Relaxed structures: I41/a CaWO4(112) on P61 In2Se3(10-10)

3 cells of CaWO4(112) on 1 of In2Se3(10-10), with [1-10] along [1-210]; the film is strained by −2.5% and −4.4% in the plane and +3.6% along its normal. The learned potential PET-MAD placed the film on the substrate, for up to three pairs of terminations. DFT then relaxed up to 6 Å on each side of the interface, with the rest of the substrate held and the rest of the film rigid, and the same atoms of each slab alone.

The interface (36 Ca, 48 In, 144 O, 72 Se and 36 W atoms), relaxed in r2SCAN+rVV10:
336
Lattice="7.2031 0 0 0 19.3163 0 0 0 57.6" pbc="T T F"
Se 5.067 2.857 6.681
Se 4.628 10.372 6.943
Se 2.423 6.289 6.956
Se 2.018 13.69 7.083
Se 2.478 18.684 7.089
Se 5.296 15.627 7.241
In 2.98 3.968 7.61
In 4.662 0.604 7.682
In 4.364 12.811 7.662
In 2.749 16.016 7.778
Se 5.8 6.843 8.856
Se 1.232 9.594 9.04
Se 1.254 2.766 9.093
In 1.194 6.951 9.118
In 5.759 9.678 9.12
In 6.253 16.294 9.497
In 1.425 19.25 9.49
Se 6.122 12.696 9.614
Se 5.993 19.046 9.647
Se 1.54 16.506 10.061
Se 5.126 3.634 11.051
In 4.76 6.54 11.223
Se 2.163 12.815 11.227
In 2.555 3.28 11.336
In 2.267 10.158 11.342
Se 2.17 6.09 11.38
Se 4.711 9.368 11.544
In 4.662 13.394 11.547
Se 4.597 16.055 11.49
Se 2.922 0.422 11.565
Se 6.079 18.993 13.316
Se 6.271 6.388 13.438
Se 0.728 10.049 13.425
In 6.081 3.753 13.459
Se 1.41 15.774 13.481
In 1.287 0.534 13.555
In 1.052 12.889 13.631
Se 1.401 3.168 13.708
In 6.03 16.108 13.701
Se 5.689 13.268 13.879
Se 2.241 6.829 15.139
Se 4.87 9.607 15.323
Se 4.669 2.896 15.428
In 4.794 6.973 15.498
In 2.225 9.669 15.523
In 4.978 0.011 15.663
In 2.409 16.631 15.689
Se 2.534 12.555 15.758
Se 2.333 19.265 15.864
Se 4.962 16.488 16.047
Se 1.514 3.61 17.307
In 1.173 6.45 17.485
Se 5.802 12.826 17.478
In 6.151 3.23 17.555
In 5.916 10.192 17.631
Se 5.793 6.116 17.705
In 1.122 13.412 17.727
Se 0.932 16.046 17.749
Se 6.476 0.391 17.761
Se 1.124 9.335 17.871
Se 2.478 18.993 19.554
In 2.48 3.753 19.697
Se 2.67 6.388 19.676
Se 4.329 10.049 19.663
Se 5.012 15.774 19.719
In 4.889 0.534 19.793
Se 5.002 3.168 19.946
In 4.654 12.889 19.869
In 2.428 16.108 19.939
Se 2.088 13.268 20.117
Se 5.843 6.829 21.377
Se 1.269 9.607 21.561
Se 1.067 2.896 21.666
In 1.193 6.973 21.736
In 5.827 9.669 21.761
In 1.377 0.011 21.901
In 6.01 16.631 21.927
Se 6.136 12.555 21.997
Se 5.934 19.265 22.102
Se 1.36 16.488 22.285
Se 5.115 3.61 23.545
In 4.775 6.45 23.723
Se 2.201 12.826 23.716
In 2.55 3.23 23.793
Se 2.191 6.116 23.943
In 2.314 10.192 23.869
Se 2.874 0.391 23.999
In 4.723 13.412 23.965
Se 4.534 16.046 23.987
Se 4.726 9.335 24.109
In 6.068 3.738 25.92
Se 6.27 6.403 25.906
Se 0.723 10.102 25.923
Se 6.147 18.965 25.886
Se 1.42 15.758 25.967
In 1.354 0.539 26.094
In 1.097 12.944 26.131
Se 1.384 3.181 26.183
In 6.037 16.097 26.167
Se 5.712 13.244 26.354
Se 2.191 6.881 27.4
Se 4.51 2.943 27.739
Se 4.781 9.632 27.68
In 4.712 6.987 27.887
In 2.167 9.707 28.042
In 2.348 16.696 28.2
Se 2.586 12.514 28.319
In 5.086 19.039 28.281
Se 2.46 19.314 28.392
Se 4.89 16.316 28.498
In 0.962 6.045 29.472
In 6.052 2.973 29.761
In 5.831 10.257 29.939
In 1.13 13.715 30.033
Se 1.356 3.591 30.098
Se 5.66 6.006 30.054
Se 0.689 16.192 30.085
Se 6.575 0.437 30.233
Se 0.882 8.988 30.254
Se 5.957 12.785 30.326
O 4.468 2.881 31.304
O 4.46 9.265 31.282
O 4.045 15.691 31.386
O 2.071 13.967 32.156
O 3.908 11.766 32.408
O 2.54 1.395 32.522
O 4.074 5.446 32.487
O 4.091 18.264 32.475
O 2.581 7.838 32.612
O 1.186 5.352 32.802
O 1.224 18.19 32.771
O 1.103 11.57 32.892
W 4.411 15.889 33.045
W 4.458 2.932 33.069
W 4.415 9.344 33.077
Ca 0.966 15.889 33.099
Ca 6.256 18.922 33.106
Ca 0.985 3.008 33.153
Ca 6.234 6.037 33.246
Ca 6.134 12.522 33.242
W 2.546 12.562 33.19
O 6.048 16.641 33.245
W 2.696 19.08 33.213
W 2.691 6.19 33.286
Ca 0.926 9.366 33.299
O 6.001 3.789 33.39
O 5.923 10.247 33.392
O 4.639 14.202 33.685
O 4.883 1.345 33.782
O 4.935 7.803 33.825
O 3.029 3.6 33.981
O 2.955 16.411 34.014
O 3.025 9.963 34.059
O 0.564 1.028 34.43
O 0.526 13.907 34.419
O 0.584 7.409 34.502
O 2.842 12.657 34.985
O 2.919 19.08 35.014
O 2.969 6.185 35.07
O 0.553 3.596 35.503
O 0.503 10.005 35.537
O 0.522 16.451 35.501
O 6.029 5.798 35.636
O 5.979 12.27 35.599
O 6.031 18.695 35.591
O 4.878 3.272 36.029
O 4.887 16.174 35.995
O 4.875 9.727 36.081
W 0.874 0.958 36.208
W 0.853 13.85 36.205
Ca 4.493 0.995 36.302
Ca 2.73 4.192 36.337
W 0.878 7.39 36.288
Ca 4.498 7.447 36.349
Ca 2.705 10.661 36.336
Ca 4.449 13.905 36.279
Ca 2.711 17.088 36.301
W 6.343 4.206 36.401
W 6.319 10.7 36.411
W 6.343 17.12 36.393
O 2.324 1.907 36.599
O 2.32 8.365 36.636
O 2.3 14.795 36.611
O 1.096 12.252 36.998
O 1.123 18.683 37.006
O 6.693 1.651 37.107
O 1.169 5.804 37.062
O 6.669 14.507 37.111
O 6.676 8.042 37.169
O 4.24 5.49 37.654
O 4.24 11.928 37.654
O 4.24 18.367 37.654
O 6.617 4.2 38.182
O 6.617 10.639 38.182
O 6.617 17.078 38.182
O 4.138 1.651 38.693
O 4.138 8.09 38.693
O 4.138 14.529 38.693
O 2.479 3.871 38.797
O 2.479 10.31 38.797
O 2.479 16.749 38.797
O 1.296 1.321 39.243
O 1.296 7.76 39.243
O 1.296 14.199 39.243
W 4.51 5.462 39.443
W 4.51 11.901 39.443
W 4.51 18.339 39.443
Ca 6.338 2.261 39.518
Ca 0.919 5.487 39.519
Ca 6.338 8.7 39.518
Ca 0.919 11.926 39.519
Ca 6.338 15.139 39.518
Ca 0.919 18.365 39.519
W 2.745 2.291 39.593
W 2.745 8.73 39.593
W 2.745 15.169 39.593
O 5.961 6.426 39.799
O 5.961 12.864 39.799
O 5.961 19.303 39.799
O 4.78 3.879 40.231
O 4.78 10.318 40.231
O 4.78 16.756 40.231
O 3.117 6.086 40.355
O 3.117 12.525 40.355
O 3.117 18.964 40.355
O 0.638 3.553 40.853
O 0.638 9.991 40.853
O 0.638 16.43 40.853
O 3.016 2.264 41.381
O 3.016 8.702 41.381
O 3.016 15.141 41.381
O 0.536 6.153 41.891
O 0.536 12.592 41.891
O 0.536 19.031 41.891
O 6.081 1.935 41.996
O 6.081 8.373 41.996
O 6.081 14.812 41.996
O 4.897 5.823 42.442
O 4.897 12.262 42.442
O 4.897 18.701 42.442
W 0.909 3.525 42.642
W 0.909 9.964 42.642
W 0.909 16.402 42.642
Ca 2.736 0.324 42.717
Ca 4.52 3.55 42.718
Ca 2.736 6.763 42.717
Ca 4.52 9.989 42.718
Ca 2.736 13.202 42.717
Ca 4.52 16.428 42.718
W 6.346 0.354 42.791
W 6.346 6.793 42.791
W 6.346 13.232 42.791
O 2.36 4.489 42.998
O 2.36 10.927 42.998
O 2.36 17.366 42.998
O 1.178 1.942 43.43
O 1.178 8.381 43.43
O 1.178 14.82 43.43
O 6.719 4.149 43.553
O 6.719 10.588 43.553
O 6.719 17.027 43.553
O 4.24 1.616 44.051
O 4.24 8.055 44.051
O 4.24 14.493 44.051
O 6.617 0.327 44.579
O 6.617 6.766 44.579
O 6.617 13.204 44.579
O 4.166 4.187 45.1
O 4.166 10.626 45.1
O 4.166 17.064 45.1
O 2.497 0.001 45.206
O 2.497 6.44 45.206
O 2.497 12.879 45.206
O 1.32 3.889 45.681
O 1.32 10.328 45.681
O 1.32 16.766 45.681
W 4.52 1.606 45.826
W 4.52 8.045 45.826
W 4.52 14.484 45.826
Ca 0.913 1.592 45.943
Ca 0.913 8.031 45.943
Ca 0.913 14.47 45.943
Ca 6.377 4.824 45.959
W 2.776 4.856 45.995
W 2.776 11.294 45.995
Ca 6.377 11.262 45.959
W 2.776 17.733 45.995
Ca 6.377 17.701 45.959
O 5.972 2.55 46.197
O 5.972 8.988 46.197
O 5.972 15.427 46.197
O 4.861 0.043 46.621
O 4.861 6.481 46.621
O 4.861 12.92 46.621
O 3.106 2.213 46.723
O 3.106 8.652 46.723
O 3.106 15.091 46.723
O 0.75 6.087 47.294
O 0.75 12.526 47.294
O 0.75 18.965 47.294
O 3.166 4.809 47.749
O 3.166 11.248 47.749
O 3.166 17.687 47.749
O 0.594 2.146 48.342
O 0.594 8.585 48.342
O 0.594 15.023 48.342
O 5.985 4.476 48.419
O 5.985 10.915 48.419
O 5.985 17.354 48.419
O 4.802 2.032 48.956
Ca 2.659 2.827 48.951
Ca 4.62 6.229 48.988
O 4.802 8.471 48.956
Ca 2.659 9.266 48.951
Ca 4.62 12.668 48.988
O 4.802 14.91 48.956
Ca 2.659 15.705 48.951
Ca 4.62 19.107 48.988
W 0.966 6.149 49.101
W 0.966 12.588 49.101
W 0.966 19.027 49.101
W 6.362 2.903 49.208
W 6.362 9.342 49.208
W 6.362 15.781 49.208
O 2.47 0.58 49.586
O 2.47 7.018 49.586
O 2.47 13.457 49.586
O 1.281 4.512 49.694
O 1.281 10.951 49.694
O 1.281 17.39 49.694
O 6.713 0.287 49.933
O 6.713 6.726 49.933
O 6.713 13.165 49.933
O 6.478 3.134 50.901
O 6.478 9.572 50.901
O 6.478 16.011 50.901

The strained slab of I41/a CaWO4(112) alone (36 Ca, 144 O and 36 W atoms), relaxed in r2SCAN+rVV10:
216
Lattice="7.2031 0 0 0 19.3163 0 0 0 33.6" pbc="T T F"
O 4.374 2.726 7.038
O 4.375 9.164 7.037
O 4.373 15.603 7.038
O 4.13 5.53 8.013
O 4.129 11.969 8.012
O 4.129 18.407 8.013
O 2.374 1.327 8.223
O 2.375 7.767 8.225
O 2.373 14.205 8.224
O 1.185 5.255 8.35
O 1.184 11.693 8.35
O 1.185 18.132 8.35
W 4.485 2.94 8.733
W 4.484 9.377 8.733
W 4.484 15.817 8.733
W 2.681 6.137 8.838
W 2.68 12.576 8.838
W 2.68 19.015 8.838
Ca 6.236 6.047 8.93
Ca 6.235 12.486 8.93
Ca 6.236 18.925 8.93
Ca 0.988 3.007 8.965
O 6.049 3.804 8.995
Ca 0.987 9.446 8.965
O 6.048 10.243 8.995
Ca 0.987 15.884 8.965
O 6.048 16.682 8.995
O 4.862 1.353 9.501
O 4.862 7.791 9.502
O 4.862 14.231 9.501
O 3.042 3.677 9.604
O 3.041 10.117 9.604
O 3.041 16.555 9.604
O 0.498 1.018 10.167
O 0.499 7.456 10.167
O 0.498 13.895 10.167
O 2.9 6.192 10.643
O 2.9 12.631 10.643
O 2.9 19.07 10.643
O 0.549 3.598 11.203
O 0.548 10.036 11.203
O 0.548 16.475 11.203
O 6.005 5.8 11.3
O 6.004 12.239 11.3
O 6.005 18.678 11.3
O 4.88 3.285 11.709
O 4.88 9.723 11.709
O 4.88 16.163 11.709
W 0.869 0.976 11.929
W 0.869 7.414 11.929
W 0.868 13.853 11.929
Ca 4.476 1.009 11.966
Ca 2.735 4.235 11.984
Ca 4.476 7.448 11.966
Ca 2.735 10.674 11.984
Ca 4.475 13.887 11.966
Ca 2.735 17.112 11.984
W 6.336 4.227 12.089
W 6.336 10.665 12.089
W 6.336 17.105 12.089
O 2.328 1.933 12.262
O 2.328 8.372 12.262
O 2.328 14.811 12.262
O 1.142 5.822 12.707
O 1.142 12.261 12.707
O 1.141 18.7 12.707
O 6.681 1.653 12.824
O 6.681 8.091 12.824
O 6.681 14.53 12.825
O 4.236 5.506 13.338
O 4.236 11.945 13.338
O 4.236 18.384 13.338
O 6.613 4.217 13.866
O 6.613 10.656 13.866
O 6.613 17.095 13.866
O 4.134 1.668 14.377
O 4.134 8.107 14.377
O 4.134 14.545 14.377
O 2.475 3.888 14.481
O 2.475 10.327 14.481
O 2.475 16.766 14.481
O 1.292 1.338 14.927
O 1.292 7.776 14.927
O 1.292 14.215 14.927
W 4.506 5.478 15.127
W 4.506 11.917 15.127
W 4.506 18.356 15.127
Ca 6.334 2.278 15.202
Ca 0.915 5.504 15.203
Ca 6.334 8.717 15.202
Ca 0.915 11.943 15.203
Ca 6.334 15.155 15.202
Ca 0.915 18.381 15.203
W 2.741 2.308 15.276
W 2.741 8.747 15.276
W 2.741 15.186 15.276
O 5.957 0.003 15.483
O 5.957 6.442 15.483
O 5.957 12.881 15.483
O 4.776 3.896 15.915
O 4.776 10.334 15.915
O 4.776 16.773 15.915
O 3.113 6.103 16.038
O 3.113 12.541 16.038
O 3.113 18.98 16.038
O 0.634 3.569 16.537
O 0.634 10.008 16.537
O 0.634 16.447 16.537
O 3.012 2.28 17.064
O 3.012 8.719 17.064
O 3.012 15.158 17.064
O 0.532 6.17 17.575
O 0.532 12.609 17.575
O 0.532 19.047 17.575
O 6.077 1.951 17.68
O 6.077 8.39 17.68
O 6.077 14.829 17.68
O 4.893 5.84 18.126
O 4.893 12.278 18.126
O 4.893 18.717 18.126
W 0.905 3.542 18.326
W 0.905 9.98 18.326
W 0.905 16.419 18.326
Ca 2.732 0.341 18.401
Ca 4.516 3.567 18.401
Ca 2.732 6.78 18.401
Ca 4.516 10.006 18.401
Ca 2.732 13.218 18.401
Ca 4.516 16.445 18.401
W 6.342 0.371 18.475
W 6.342 6.81 18.475
W 6.342 13.249 18.475
O 2.356 4.505 18.681
O 2.356 10.944 18.681
O 2.356 17.383 18.681
O 1.174 1.959 19.113
O 1.174 8.397 19.113
O 1.174 14.836 19.113
O 6.715 4.166 19.237
O 6.715 10.604 19.237
O 6.715 17.043 19.237
O 4.236 1.632 19.735
O 4.236 8.071 19.735
O 4.236 14.51 19.735
O 6.613 0.343 20.263
O 6.613 6.782 20.263
O 6.613 13.221 20.263
O 4.162 4.203 20.784
O 4.162 10.642 20.784
O 4.162 17.081 20.784
O 2.493 0.018 20.889
O 2.493 6.456 20.889
O 2.493 12.895 20.889
O 1.316 3.905 21.365
O 1.316 10.344 21.365
O 1.316 16.783 21.365
W 4.516 1.623 21.51
W 4.516 8.061 21.51
W 4.516 14.5 21.51
Ca 0.908 1.609 21.626
Ca 6.373 4.84 21.642
Ca 0.908 8.048 21.626
Ca 6.373 11.279 21.642
Ca 0.908 14.486 21.626
Ca 6.373 17.718 21.642
W 2.771 4.872 21.678
W 2.771 11.311 21.678
W 2.771 17.75 21.678
O 5.968 2.566 21.881
O 5.968 9.005 21.881
O 5.968 15.444 21.881
O 4.857 0.059 22.305
O 4.857 6.498 22.305
O 4.857 12.937 22.305
O 3.101 2.23 22.407
O 3.101 8.669 22.407
O 3.101 15.108 22.407
O 0.746 6.104 22.978
O 0.746 12.542 22.978
O 0.746 18.981 22.978
O 3.161 4.826 23.432
O 3.161 11.264 23.432
O 3.161 17.703 23.432
O 0.59 2.162 24.026
O 0.59 8.601 24.026
O 0.59 15.04 24.026
O 5.981 4.493 24.103
O 5.981 10.932 24.103
O 5.981 17.371 24.103
O 4.798 2.049 24.64
Ca 2.655 2.844 24.634
O 4.798 8.488 24.64
Ca 2.655 9.283 24.634
O 4.798 14.927 24.64
Ca 2.655 15.721 24.634
Ca 4.616 6.246 24.672
Ca 4.616 12.684 24.672
Ca 4.616 19.123 24.672
W 0.962 6.166 24.785
W 0.962 12.605 24.785
W 0.962 19.043 24.785
W 6.357 2.92 24.892
W 6.357 9.359 24.892
W 6.357 15.797 24.892
O 2.466 0.596 25.27
O 2.466 7.035 25.27
O 2.466 13.474 25.27
O 1.277 4.529 25.377
O 1.277 10.967 25.377
O 1.277 17.406 25.377
O 6.709 0.304 25.617
O 6.709 6.743 25.617
O 6.709 13.182 25.617
O 6.474 3.15 26.585
O 6.474 9.589 26.585
O 6.474 16.028 26.585

The interface (36 Ca, 48 In, 144 O, 72 Se and 36 W atoms), relaxed in r2SCAN+rVV10:
336
Lattice="7.2031 0 0 0 19.3163 0 0 0 60.48" pbc="T T F"
Se 1.992 7.139 7.407
Se 1.872 12.246 7.559
Se 4.863 9.611 7.731
In 4.394 7.189 8.281
In 2.194 9.88 8.28
Se 1.607 3.582 9.507
Se 5.685 5.518 9.567
Se 6.052 0.214 9.667
In 0.967 6.34 9.741
Se 5.806 12.927 9.73
In 1.224 13.556 9.724
Se 1.3 16.096 9.663
In 5.927 10.398 10.027
In 6.468 2.644 10.063
Se 0.909 9.1 10.389
Se 2.375 19.102 11.699
Se 2.63 6.308 11.815
In 4.848 0.385 11.943
In 2.626 3.654 11.922
Se 4.257 10.029 11.904
Se 4.916 15.878 11.907
In 2.253 16.042 12.023
In 4.637 13.115 12.087
Se 2.059 13.185 12.194
Se 5.124 3.087 12.272
Se 5.843 6.829 13.542
Se 1.269 9.607 13.725
Se 1.067 2.896 13.83
In 1.193 6.973 13.9
In 5.827 9.669 13.926
In 1.377 0.011 14.066
In 6.01 16.631 14.091
Se 6.136 12.555 14.161
Se 5.934 19.265 14.266
Se 1.36 16.488 14.449
Se 5.115 3.61 15.71
In 4.775 6.45 15.888
Se 2.201 12.826 15.88
In 2.55 3.23 15.958
In 2.314 10.192 16.034
Se 2.191 6.116 16.108
In 4.723 13.412 16.129
Se 2.874 0.391 16.163
Se 4.534 16.046 16.151
Se 4.726 9.335 16.273
Se 6.079 18.993 17.956
In 6.081 3.753 18.1
Se 6.271 6.388 18.078
Se 0.728 10.049 18.066
Se 1.41 15.774 18.121
In 1.287 0.534 18.195
Se 1.401 3.168 18.349
In 1.052 12.889 18.272
In 6.03 16.108 18.342
Se 5.689 13.268 18.52
Se 2.241 6.829 19.78
Se 4.87 9.607 19.963
Se 4.669 2.896 20.068
In 4.794 6.973 20.138
In 2.225 9.669 20.164
In 4.978 0.011 20.303
In 2.409 16.631 20.329
Se 2.534 12.555 20.399
Se 2.333 19.265 20.504
Se 4.962 16.488 20.688
Se 1.514 3.61 21.948
In 1.173 6.45 22.126
Se 5.802 12.826 22.118
In 6.151 3.23 22.196
Se 5.793 6.116 22.346
In 5.916 10.192 22.272
Se 6.476 0.391 22.401
In 1.122 13.412 22.367
Se 0.932 16.046 22.389
Se 1.124 9.335 22.511
Se 2.478 18.993 24.194
In 2.48 3.753 24.338
Se 2.67 6.388 24.316
Se 4.329 10.049 24.304
In 4.889 0.534 24.433
Se 5.012 15.774 24.359
In 4.654 12.889 24.51
Se 5.002 3.168 24.587
In 2.428 16.108 24.58
Se 2.088 13.268 24.758
Se 5.843 6.829 26.018
Se 1.269 9.607 26.201
Se 1.067 2.896 26.306
In 1.193 6.973 26.376
In 5.827 9.669 26.402
In 1.377 0.011 26.542
Se 6.136 12.555 26.637
In 6.01 16.631 26.567
Se 5.934 19.265 26.742
Se 1.36 16.488 26.926
Se 5.239 3.66 28.236
In 2.655 3.467 28.327
Se 3.095 0.46 28.42
In 4.912 6.517 28.464
Se 1.926 12.624 28.535
In 4.466 13.151 28.515
Se 2.257 6.217 28.574
In 2.254 9.983 28.588
Se 4.571 15.846 28.648
Se 4.782 9.451 28.756
Se 6.654 18.471 30.003
In 1.425 0.753 30.292
Se 1.492 3.28 30.731
In 6.163 4.046 30.666
In 6.168 15.531 30.694
Se 5.804 6.534 30.871
Se 1.211 9.528 30.893
In 0.639 11.976 30.969
Se 5.401 12.923 30.977
Se 1.465 14.918 30.961
In 5.469 19.287 32.071
In 2.398 16.815 32.269
Se 2.792 19.293 32.425
Se 5.089 2.513 32.476
Se 4.948 16.495 32.828
O 0.335 11.958 33.28
O 0.181 5.333 33.448
O 0.011 18.446 33.471
O 0.372 8.139 34.403
O 0.339 14.5 34.482
O 2.028 16.757 34.513
O 2.089 10.406 34.622
O 0.407 1.551 34.682
O 2.087 3.967 34.668
O 3.314 7.893 34.776
O 3.219 14.263 34.87
W 0.038 12.039 35.009
O 3.267 1.448 35.114
W 0.056 5.533 35.142
W 1.803 8.764 35.231
O 5.646 12.84 35.244
W 7.16 18.529 35.235
Ca 3.529 5.631 35.304
Ca 5.457 8.626 35.295
Ca 5.394 15.114 35.335
W 1.745 15.161 35.317
Ca 5.438 2.31 35.353
W 1.795 2.39 35.421
O 5.686 6.383 35.402
Ca 3.507 12.022 35.382
Ca 3.497 18.473 35.39
O 5.612 0.043 35.582
O 6.784 10.453 35.697
O 6.918 3.944 35.949
O 6.788 16.89 35.87
O 1.474 6.318 36.012
O 1.389 12.68 36.055
O 1.442 18.968 36.179
O 3.943 3.694 36.621
O 3.977 10.067 36.586
O 3.859 16.474 36.596
O 1.528 8.845 37.031
O 1.469 15.236 37.096
O 1.577 2.404 37.224
O 3.937 6.258 37.605
O 3.932 12.665 37.604
O 5.675 8.441 37.723
O 5.655 14.864 37.723
O 3.91 19.039 37.687
O 5.629 2.02 37.756
O 6.792 5.922 38.134
O 6.774 12.345 38.13
O 6.771 18.797 38.171
W 3.607 10.035 38.348
W 3.584 3.604 38.383
Ca 7.179 3.652 38.439
Ca 1.736 6.866 38.381
Ca 7.197 10.071 38.399
Ca 1.72 13.276 38.435
W 3.584 16.475 38.383
Ca 7.168 16.523 38.422
Ca 1.74 0.401 38.472
W 5.315 0.435 38.528
W 5.337 6.866 38.519
W 5.328 13.295 38.522
O 2.146 4.587 38.735
O 2.145 10.994 38.684
O 2.118 17.403 38.753
O 3.317 8.449 39.126
O 3.304 14.87 39.129
O 3.339 2.004 39.173
O 4.975 4.298 39.263
O 4.989 10.715 39.253
O 4.993 17.104 39.276
O 0.218 1.686 39.773
O 0.218 8.125 39.773
O 0.218 14.564 39.773
O 5.044 0.397 40.301
O 5.044 6.836 40.301
O 5.044 13.275 40.301
O 0.32 4.287 40.812
O 0.32 10.725 40.812
O 0.32 17.164 40.812
O 1.979 0.068 40.916
O 1.979 6.507 40.916
O 1.979 12.946 40.916
O 3.162 3.956 41.363
O 3.162 10.395 41.363
O 3.162 16.834 41.363
Ca 3.539 1.684 41.638
W 7.151 1.658 41.563
Ca 5.323 4.896 41.638
Ca 3.539 8.123 41.638
W 7.151 8.097 41.563
Ca 5.323 11.335 41.638
W 7.151 14.536 41.563
Ca 3.539 14.561 41.638
Ca 5.323 17.774 41.638
W 1.713 4.927 41.712
W 1.713 11.366 41.712
W 1.713 17.804 41.712
O 5.7 2.622 41.918
O 5.7 9.061 41.918
O 5.7 15.5 41.918
O 6.881 0.075 42.35
O 6.881 6.514 42.35
O 6.881 12.953 42.35
O 1.341 2.283 42.474
O 1.341 8.721 42.474
O 1.341 15.16 42.474
O 3.82 6.188 42.972
O 3.82 12.627 42.972
O 3.82 19.066 42.972
O 1.442 4.899 43.5
O 1.442 11.338 43.5
O 1.442 17.776 43.5
O 3.922 2.35 44.011
O 3.922 8.789 44.011
O 3.922 15.227 44.011
O 5.58 4.57 44.115
O 5.58 11.009 44.115
O 5.58 17.448 44.115
O 6.764 2.019 44.561
O 6.764 8.458 44.561
O 6.764 14.897 44.561
Ca 1.721 2.959 44.836
W 3.549 6.16 44.762
Ca 7.141 6.186 44.837
Ca 1.721 9.398 44.836
W 3.549 12.599 44.762
Ca 7.141 12.624 44.837
Ca 1.721 15.837 44.836
W 3.549 19.038 44.762
Ca 7.141 19.063 44.837
W 5.315 2.99 44.911
W 5.315 9.429 44.911
W 5.315 15.867 44.911
O 2.098 0.685 45.117
O 2.098 7.124 45.117
O 2.098 13.563 45.117
O 3.28 4.577 45.549
O 3.28 11.016 45.549
O 3.28 17.455 45.549
O 4.942 0.346 45.673
O 4.942 6.784 45.673
O 4.942 13.223 45.673
O 0.218 4.251 46.171
O 0.218 10.69 46.171
O 0.218 17.129 46.171
O 5.044 2.962 46.699
O 5.044 9.401 46.699
O 5.044 15.84 46.699
O 0.292 0.383 47.22
O 0.292 6.822 47.22
O 0.292 13.261 47.22
O 1.96 2.636 47.325
O 1.96 9.075 47.325
O 1.96 15.514 47.325
O 3.138 0.085 47.801
O 3.138 6.524 47.801
O 3.138 12.963 47.801
W 7.141 4.241 47.946
W 7.141 10.68 47.946
W 7.141 17.119 47.946
Ca 5.284 1.02 48.078
W 1.682 1.052 48.114
Ca 3.545 4.228 48.062
W 1.682 7.491 48.114
Ca 5.284 7.459 48.078
Ca 3.545 10.666 48.062
W 1.682 13.93 48.114
Ca 5.284 13.898 48.078
Ca 3.545 17.105 48.062
O 5.689 5.185 48.317
O 5.689 11.623 48.317
O 5.689 18.062 48.317
O 6.8 2.678 48.741
O 6.8 9.117 48.741
O 6.8 15.555 48.741
O 1.352 4.849 48.842
O 1.352 11.287 48.842
O 1.352 17.726 48.842
O 3.708 2.283 49.413
O 3.708 8.722 49.413
O 3.708 15.161 49.413
O 1.292 1.006 49.868
O 1.292 7.444 49.868
O 1.292 13.883 49.868
O 5.676 0.673 50.539
O 3.864 4.781 50.461
O 5.676 7.112 50.539
O 3.864 11.22 50.461
O 5.676 13.55 50.539
O 3.864 17.659 50.461
Ca 7.041 2.425 51.107
O 6.859 4.668 51.076
Ca 1.799 5.463 51.07
Ca 7.041 8.864 51.107
O 6.859 11.106 51.076
Ca 1.799 11.901 51.07
Ca 7.041 15.303 51.107
O 6.859 17.545 51.076
Ca 1.799 18.34 51.07
W 3.491 2.346 51.22
W 3.491 8.784 51.22
W 3.491 15.223 51.22
W 5.299 5.539 51.327
W 5.299 11.977 51.327
W 5.299 18.416 51.327
O 1.988 3.215 51.705
O 1.988 9.654 51.705
O 1.988 16.092 51.705
O 3.176 0.709 51.813
O 3.176 7.147 51.813
O 3.176 13.586 51.813
O 4.948 2.923 52.052
O 4.948 9.361 52.052
O 4.948 15.8 52.052
O 5.183 5.769 53.021
O 5.183 12.208 53.021
O 5.183 18.646 53.021
